Relaxed structures from a DFT study of Sn on Si's site at the perfect screw dislocation in Si (Fd-3m)

They can include metastable forms and reference structures, such as a clean host or a free molecule. Learned potentials proposed many of the starting structures, and made any amorphous part.

The defect in the dipole's cell (Si575Sn, charge -2), relaxed in r2SCAN:
576
Lattice="20.3435 -18.8596 1.9249 19.8426 18.8596 -1.9245 0 0 15.3992" pbc="T T T"
Si 28.89 9.817 -0.952
Si 13.286 8.964 -0.693
Si 26.655 9.077 -0.731
Si 13.279 6.609 -0.626
Si 15.505 9.771 -0.554
Si 24.414 13.011 -0.576
Si 17.762 5.876 -0.462
Si 24.436 5.928 -0.528
Si 19.974 9.039 -0.494
Si 22.196 9.845 -0.535
Si 15.507 12.129 -0.525
Si 22.192 12.203 -0.486
Si 19.98 6.683 -0.45
Si 17.726 12.933 -0.448
Si 17.788 3.522 -0.32
Si 17.706 15.288 -0.318
Si 19.917 16.105 -0.295
Si 15.732 0.363 -0.026
Si 39.066 0.387 0.006
Si 19.855 18.457 -0.046
Si 13.568 -0.454 0.051
Si 5.597 0.443 0.082
Si 24.645 -3.506 0.396
Si 13.505 -2.812 0.364
Si 28.666 0.63 0.404
Si 5.483 2.787 0.363
Si 34.545 3.499 0.397
Si 26.866 -2.696 0.537
Si 32.333 2.692 0.533
Si 11.319 -3.699 0.648
Si 7.715 3.507 0.612
Si 11.306 -6.018 0.723
Si 7.709 5.881 0.705
Si 29.143 -6.678 0.839
Si 30.013 6.675 0.855
Si 30.021 9.033 0.927
Si 9.054 -6.685 1.046
Si 9.926 9.011 0.97
Si 9.924 6.648 1.051
Si 31.369 -5.93 1.192
Si 27.755 6.031 1.189
Si 12.165 9.747 1.194
Si 25.545 9.853 1.241
Si 31.364 -3.564 1.286
Si 27.737 3.719 1.275
Si 14.41 5.843 1.344
Si 25.545 12.216 1.301
Si 6.766 -2.663 1.377
Si 12.202 2.679 1.35
Si 16.632 6.645 1.438
Si 23.321 6.709 1.406
Si 16.628 9.001 1.387
Si 23.318 9.066 1.373
Si 18.849 9.806 1.43
Si 14.386 12.908 1.39
Si 4.548 -3.486 1.498
Si 33.589 -2.806 1.522
Si 25.558 2.798 1.538
Si 14.423 3.486 1.493
Si 21.102 5.904 1.482
Si 18.843 12.161 1.471
Si 21.06 12.968 1.461
Si 10.284 -0.55 1.605
Si 18.911 2.736 1.638
Si 21.122 3.548 1.616
Si 21.034 15.322 1.601
Si 33.518 -0.461 1.833
Si 23.309 -0.383 1.929
Si 2.201 0.418 1.906
Si 12.403 0.355 1.886
Si 18.983 0.385 1.905
Si 25.465 0.437 1.856
Si 35.73 0.36 1.921
Si 16.778 -0.433 1.956
Si 6.675 -0.339 2.029
Si 19.156 -16.121 2.184
Si 21.366 -15.305 2.205
Si 21.277 -3.541 2.212
Si 16.832 -2.785 2.19
Si 21.345 -12.95 2.337
Si 19.089 -6.698 2.343
Si 14.62 -3.589 2.295
Si 23.486 -2.725 2.257
Si 35.66 2.706 2.272
Si 4.358 3.577 2.288
Si 16.889 -12.207 2.379
Si 23.564 -12.147 2.412
Si 16.878 -9.853 2.43
Si 23.564 -9.79 2.443
Si 19.099 -9.052 2.386
Si 14.632 -5.943 2.425
Si 21.306 -5.894 2.353
Si 14.669 -13.005 2.473
Si 25.789 -6.63 2.513
Si 10.155 -2.772 2.517
Si 12.413 -9.087 2.628
Si 25.785 -8.985 2.578
Si 12.416 -6.738 2.635
Si 28.037 -3.493 2.579
Si 31.158 3.498 2.573
Si 28.026 -5.863 2.701
Si 8.813 2.865 2.658
Si 31.151 5.859 2.708
Si 8.709 0.559 2.933
Si 28.765 0.596 2.872
Si 28.892 9.833 2.905
Si 7.935 -5.865 3.036
Si 11.059 5.846 3.044
Si 32.518 -6.766 3.111
Si 28.903 2.902 3.112
Si 7.946 -3.497 3.156
Si 30.247 -2.771 3.212
Si 11.061 3.481 3.187
Si 13.286 6.627 3.231
Si 26.651 6.736 3.169
Si 13.283 8.986 3.165
Si 26.658 9.088 3.152
Si 24.433 5.937 3.332
Si 15.508 9.777 3.296
Si 22.193 9.839 3.313
Si 15.505 12.133 3.325
Si 24.411 13.001 3.264
Si 34.718 -3.595 3.441
Si 17.756 5.868 3.386
Si 19.975 6.677 3.397
Si 19.972 9.033 3.354
Si 22.19 12.196 3.361
Si 17.724 12.938 3.404
Si 36.931 -2.787 3.547
Si 3.4 -2.717 3.479
Si 15.562 2.696 3.475
Si 17.777 3.512 3.526
Si 24.445 3.582 3.459
Si 17.702 15.294 3.534
Si 22.236 2.769 3.565
Si 19.913 16.107 3.559
Si 26.737 -0.336 3.729
Si 3.245 -0.377 3.821
Si 36.896 -0.433 3.791
Si 15.605 0.355 3.832
Si 22.269 0.419 3.839
Si 39.097 0.386 3.839
Si 19.846 18.457 3.83
Si 13.38 -0.46 3.933
Si 20.085 -0.403 3.863
Si 5.409 0.44 3.9
Si 32.502 0.361 3.855
Si 22.492 -16.092 4.104
Si 18.033 -15.343 4.144
Si 17.951 -3.57 4.13
Si 20.16 -2.754 4.108
Si 30.38 -0.547 4.127
Si 24.634 -3.489 4.242
Si 13.492 -2.803 4.213
Si 5.469 2.797 4.213
Si 18.007 -12.986 4.283
Si 24.685 -12.93 4.339
Si 20.227 -12.178 4.273
Si 20.22 -9.821 4.313
Si 15.755 -6.724 4.338
Si 22.438 -6.659 4.302
Si 17.973 -5.924 4.262
Si 34.521 3.49 4.257
Si 13.54 -12.234 4.443
Si 15.757 -9.08 4.371
Si 22.443 -9.017 4.354
Si 24.661 -5.852 4.395
Si 26.853 -2.666 4.36
Si 32.3 2.684 4.402
Si 26.909 -12.151 4.508
Si 13.538 -9.882 4.508
Si 26.911 -9.796 4.519
Si 11.259 -3.524 4.463
Si 7.655 3.683 4.497
Si 11.266 -5.899 4.559
Si 7.669 6.002 4.569
Si 29.149 -6.687 4.688
Si 30.017 6.661 4.698
Si 29.141 -9.046 4.764
Si 9.931 9.023 4.819
Si 30.018 9.022 4.772
Si 9.05 -6.665 4.904
Si 9.922 6.665 4.895
Si 31.402 -6.022 5.011
Si 27.795 5.908 5.045
Si 31.416 -3.7 5.078
Si 27.798 3.54 5.143
Si 12.162 9.769 5.062
Si 25.528 9.881 5.094
Si 6.775 -2.695 5.196
Si 12.212 2.648 5.229
Si 14.411 5.827 5.193
Si 16.629 8.999 5.236
Si 23.312 9.069 5.226
Si 25.53 12.232 5.157
Si 14.388 12.91 5.245
Si 4.554 -3.503 5.336
Si 14.432 3.466 5.348
Si 21.093 5.908 5.333
Si 16.631 6.64 5.289
Si 23.31 6.713 5.26
Si 18.851 9.804 5.279
Si 18.848 12.161 5.318
Si 21.068 12.971 5.31
Si 33.603 -2.814 5.37
Si 25.571 2.793 5.384
Si 21.045 15.328 5.447
Si 8.692 0.532 5.454
Si 18.902 2.737 5.486
Si 21.112 3.554 5.466
Si 33.664 -0.455 5.688
Si 6.573 -0.372 5.734
Si 18.959 0.385 5.737
Si 25.658 0.446 5.665
Si 16.772 -0.435 5.763
Si 23.441 -0.374 5.763
Si 2.206 0.416 5.806
Si 35.832 0.361 5.764
Si 12.301 0.323 5.88
Si 19.166 -16.124 6.031
Si 16.825 -2.785 6.032
Si 21.377 -15.312 6.052
Si 14.615 -3.593 6.14
Si 21.286 -3.531 6.066
Si 23.501 -2.717 6.114
Si 35.675 2.701 6.112
Si 4.356 3.576 6.144
Si 21.352 -12.957 6.186
Si 16.882 -12.21 6.232
Si 19.098 -9.05 6.238
Si 19.092 -6.694 6.196
Si 21.312 -5.887 6.204
Si 14.66 -13.012 6.331
Si 23.571 -12.154 6.261
Si 16.877 -9.853 6.282
Si 23.565 -9.798 6.292
Si 14.631 -5.947 6.267
Si 25.792 -9.018 6.422
Si 12.407 -6.728 6.438
Si 25.787 -6.655 6.356
Si 28.008 -3.505 6.397
Si 8.82 2.754 6.364
Si 31.123 3.485 6.441
Si 12.406 -9.084 6.451
Si 28.012 -5.872 6.542
Si 10.163 -2.88 6.509
Si 31.134 5.854 6.563
Si 30.364 -0.579 6.65
Si 28.889 9.819 6.75
Si 10.267 -0.574 6.785
Si 7.918 -5.86 6.895
Si 30.258 -2.888 6.919
Si 11.043 5.843 6.885
Si 32.51 -6.737 6.991
Si 7.915 -3.496 7.035
Si 11.029 3.476 7.008
Si 26.647 6.736 6.97
Si 13.289 8.958 7.003
Si 26.653 9.083 6.974
Si 28.908 2.773 7.073
Si 13.281 6.605 7.072
Si 15.506 9.771 7.145
Si 24.414 13.012 7.127
Si 17.762 5.876 7.24
Si 24.434 5.931 7.173
Si 19.974 9.04 7.207
Si 22.195 9.846 7.166
Si 15.508 12.129 7.175
Si 22.191 12.204 7.215
Si 34.72 -3.596 7.293
Si 3.419 -2.719 7.322
Si 15.579 2.704 7.335
Si 24.445 3.576 7.304
Si 19.98 6.684 7.252
Si 17.727 12.932 7.251
Si 36.929 -2.786 7.404
Si 22.233 2.768 7.406
Si 17.788 3.522 7.382
Si 17.707 15.287 7.381
Si 19.918 16.104 7.404
Si 32.399 0.322 7.56
Si 22.278 0.414 7.641
Si 3.378 -0.376 7.68
Si 20.073 -0.404 7.689
Si 26.647 -0.375 7.694
Si 36.887 -0.435 7.672
Si 15.731 0.363 7.677
Si 39.073 0.387 7.703
Si 19.86 18.456 7.651
Si 13.567 -0.453 7.753
Si 5.6 0.443 7.781
Si 28.763 0.543 7.94
Si 22.488 -16.09 7.966
Si 18.041 -15.338 7.988
Si 17.943 -3.565 7.978
Si 20.154 -2.754 7.954
Si 18.011 -12.985 8.13
Si 20.229 -12.179 8.118
Si 17.965 -5.921 8.111
Si 24.641 -3.508 8.093
Si 13.505 -2.811 8.065
Si 5.484 2.787 8.062
Si 34.523 3.47 8.093
Si 24.687 -12.93 8.198
Si 20.221 -9.824 8.16
Si 15.751 -9.081 8.221
Si 22.442 -9.021 8.201
Si 15.746 -6.724 8.189
Si 22.437 -6.665 8.151
Si 24.66 -5.866 8.241
Si 26.862 -2.7 8.229
Si 32.304 2.646 8.218
Si 13.523 -12.228 8.294
Si 11.319 -3.698 8.349
Si 7.716 3.507 8.311
Si 26.904 -12.133 8.406
Si 13.522 -9.864 8.355
Si 26.909 -9.783 8.396
Si 11.306 -6.017 8.423
Si 7.709 5.881 8.404
Si 29.147 -6.677 8.532
Si 29.145 -9.04 8.615
Si 30.014 6.672 8.553
Si 30.02 9.031 8.626
Si 9.054 -6.683 8.747
Si 9.925 6.648 8.75
Si 9.926 9.011 8.667
Si 31.369 -5.922 8.869
Si 31.37 -3.553 8.946
Si 27.761 6.008 8.876
Si 12.165 9.747 8.884
Si 25.545 9.854 8.945
Si 27.749 3.688 8.952
Si 14.409 5.844 9.045
Si 25.545 12.217 9.004
Si 6.766 -2.663 9.077
Si 12.202 2.68 9.051
Si 16.631 6.645 9.139
Si 23.321 6.71 9.108
Si 16.627 9.001 9.087
Si 23.318 9.067 9.075
Si 18.848 9.806 9.131
Si 14.384 12.911 9.088
Si 4.547 -3.485 9.2
Si 33.595 -2.807 9.218
Si 25.564 2.794 9.231
Si 14.423 3.487 9.194
Si 21.102 5.904 9.184
Si 18.842 12.161 9.172
Si 21.059 12.969 9.162
Si 10.283 -0.549 9.306
Si 18.912 2.736 9.34
Si 21.123 3.548 9.318
Si 21.033 15.322 9.302
Si 33.507 -0.46 9.491
Si 25.498 0.433 9.54
Si 23.332 -0.383 9.619
Si 2.205 0.418 9.605
Si 12.402 0.355 9.587
Si 18.984 0.386 9.609
Si 35.724 0.36 9.596
Si 16.779 -0.432 9.659
Si 6.675 -0.339 9.73
Si 19.158 -16.122 9.884
Si 21.367 -15.305 9.905
Si 21.279 -3.541 9.911
Si 16.832 -2.785 9.891
Si 21.345 -12.951 10.037
Si 19.087 -6.701 10.042
Si 14.62 -3.589 9.995
Si 23.49 -2.726 9.956
Si 35.656 2.701 9.968
Si 4.359 3.576 9.987
Si 16.878 -12.22 10.078
Si 23.563 -12.149 10.111
Si 16.873 -9.862 10.129
Si 23.563 -9.792 10.142
Si 19.095 -9.058 10.085
Si 14.632 -5.944 10.125
Si 21.306 -5.896 10.051
Si 14.655 -13.026 10.17
Si 25.789 -6.635 10.211
Si 10.155 -2.771 10.217
Si 12.412 -9.088 10.328
Si 25.784 -8.989 10.277
Si 12.416 -6.74 10.335
Si 28.037 -3.506 10.266
Si 31.155 3.484 10.262
Si 28.026 -5.872 10.396
Si 28.786 0.568 10.433
Si 8.813 2.866 10.358
Si 31.15 5.849 10.403
Si 8.709 0.56 10.634
Si 28.893 9.829 10.605
Si 7.935 -5.865 10.737
Si 11.058 5.849 10.743
Si 32.518 -6.766 10.792
Si 28.909 2.864 10.787
Si 26.662 9.075 10.848
Si 7.946 -3.497 10.856
Si 30.259 -2.81 10.876
Si 11.061 3.483 10.887
Si 13.283 6.632 10.93
Si 26.66 6.718 10.862
Si 13.28 8.993 10.863
Si 24.438 5.932 11.03
Si 15.506 9.779 10.996
Si 22.192 9.839 11.013
Si 15.501 12.136 11.025
Si 24.41 13.001 10.965
Si 34.714 -3.591 11.143
Si 17.755 5.869 11.087
Si 19.975 6.677 11.098
Si 19.971 9.033 11.054
Si 22.189 12.196 11.061
Si 17.72 12.94 11.104
Si 36.93 -2.788 11.245
Si 3.399 -2.716 11.18
Si 15.562 2.697 11.175
Si 17.778 3.512 11.227
Si 24.453 3.578 11.155
Si 17.698 15.296 11.235
Si 22.243 2.767 11.263
Si 19.91 16.108 11.259
Si 26.777 -0.345 11.407
Si 3.244 -0.377 11.522
Si 36.893 -0.433 11.473
Si 15.604 0.356 11.533
Si 22.289 0.416 11.533
Si 32.527 0.361 11.524
Si 39.095 0.385 11.529
Si 19.837 18.458 11.528
Si 30.406 -0.564 11.637
Si 13.379 -0.46 11.633
Si 20.099 -0.403 11.561
Si 5.408 0.439 11.6
Si 22.493 -16.093 11.804
Si 18.03 -15.345 11.842
Si 17.953 -3.57 11.83
Si 20.164 -2.755 11.807
Si 24.641 -3.493 11.94
Si 13.491 -2.804 11.913
Si 5.469 2.797 11.913
Si 18.004 -12.989 11.982
Si 24.685 -12.932 12.038
Si 20.224 -12.181 11.971
Si 20.218 -9.824 12.012
Si 15.755 -6.727 12.037
Si 22.437 -6.661 12
Si 17.973 -5.925 11.961
Si 34.517 3.486 11.955
Si 13.537 -12.241 12.141
Si 15.756 -9.083 12.07
Si 22.441 -9.02 12.052
Si 24.66 -5.857 12.093
Si 26.865 -2.676 12.054
Si 32.295 2.677 12.096
Si 26.909 -12.154 12.207
Si 13.537 -9.887 12.207
Si 26.91 -9.8 12.218
Si 11.259 -3.525 12.163
Si 7.655 3.683 12.197
Si 11.266 -5.9 12.259
Si 7.669 6.002 12.27
Si 29.148 -6.69 12.387
Si 30.02 6.652 12.396
Si 29.14 -9.049 12.463
Si 9.929 9.025 12.52
Si 30.019 9.015 12.47
Si 9.05 -6.667 12.604
Si 9.921 6.666 12.596
Si 31.409 -6.04 12.696
Si 27.803 5.886 12.738
Si 31.422 -3.725 12.761
Si 27.807 3.511 12.837
Si 12.16 9.774 12.764
Si 25.531 9.874 12.79
Si 6.775 -2.695 12.897
Si 12.212 2.649 12.928
Si 14.408 5.831 12.892
Si 16.628 8.999 12.935
Si 23.313 9.067 12.924
Si 25.532 12.227 12.854
Si 14.385 12.912 12.946
Si 4.553 -3.502 13.037
Si 14.431 3.469 13.047
Si 21.096 5.906 13.032
Si 16.63 6.64 12.988
Si 23.313 6.71 12.958
Si 18.85 9.805 12.979
Si 18.846 12.163 13.017
Si 21.066 12.972 13.009
Si 33.598 -2.807 13.075
Si 25.576 2.787 13.082
Si 21.044 15.329 13.146
Si 8.691 0.533 13.155
Si 18.905 2.736 13.184
Si 21.116 3.552 13.164
Si 6.572 -0.372 13.434
Si 33.682 -0.441 13.38
Si 18.965 0.384 13.432
Si 25.689 0.443 13.354
Si 16.776 -0.436 13.46
Si 23.463 -0.376 13.458
Si 2.199 0.416 13.506
Si 35.848 0.364 13.451
Si 12.3 0.323 13.579
Si 19.164 -16.126 13.728
Si 16.826 -2.786 13.73
Si 21.374 -15.315 13.75
Si 14.615 -3.595 13.839
Si 21.292 -3.531 13.764
Si 23.51 -2.718 13.812
Si 35.677 2.704 13.81
Si 4.355 3.574 13.844
Si 21.349 -12.961 13.884
Si 16.88 -12.212 13.931
Si 19.098 -9.051 13.937
Si 19.093 -6.695 13.895
Si 21.313 -5.887 13.903
Si 14.658 -13.016 14.031
Si 23.566 -12.161 13.96
Si 16.876 -9.855 13.981
Si 23.557 -9.807 13.991
Si 14.631 -5.948 13.965
Si 12.406 -9.088 14.15
Si 25.783 -9.033 14.122
Si 12.407 -6.73 14.137
Si 25.771 -6.677 14.056
Si 27.981 -3.55 14.104
Si 8.82 2.754 14.065
Si 27.99 -5.904 14.243
Si 10.163 -2.881 14.208
Si 31.119 3.475 14.151
Sn 30.323 -0.56 14.315
Si 31.132 5.847 14.265
Si 10.267 -0.575 14.484
Si 7.918 -5.862 14.594
Si 30.24 -3.059 14.63
Si 11.042 5.844 14.585
Si 32.506 -6.731 14.696
Si 7.915 -3.497 14.734
Si 11.029 3.477 14.707
Si 26.651 6.729 14.664
Si 28.892 2.8 14.81
Si 34.714 -3.594 14.995
Si 3.418 -2.718 15.022
Si 15.579 2.704 15.033
Si 24.448 3.573 15.002
Si 36.924 -2.784 15.106
Si 22.235 2.766 15.104
Si 22.285 0.413 15.334
Si 32.525 0.394 15.301
Si 3.373 -0.375 15.38
Si 20.078 -0.404 15.385
Si 26.622 -0.369 15.421
Si 36.877 -0.433 15.376
Si 22.486 -16.091 15.665
Si 18.042 -15.336 15.686
Si 17.944 -3.565 15.676
Si 20.156 -2.754 15.652
Si 18.013 -12.982 15.829
Si 20.23 -12.178 15.816
Si 17.966 -5.921 15.81
Si 24.686 -12.931 15.898
Si 20.222 -9.823 15.86
Si 15.751 -9.081 15.921
Si 22.442 -9.021 15.901
Si 15.746 -6.724 15.888
Si 22.436 -6.664 15.852
Si 24.659 -5.866 15.941
Si 13.523 -12.229 15.995
Si 26.903 -12.135 16.107
Si 13.522 -9.865 16.055
Si 26.907 -9.785 16.097
Si 29.143 -9.041 16.318
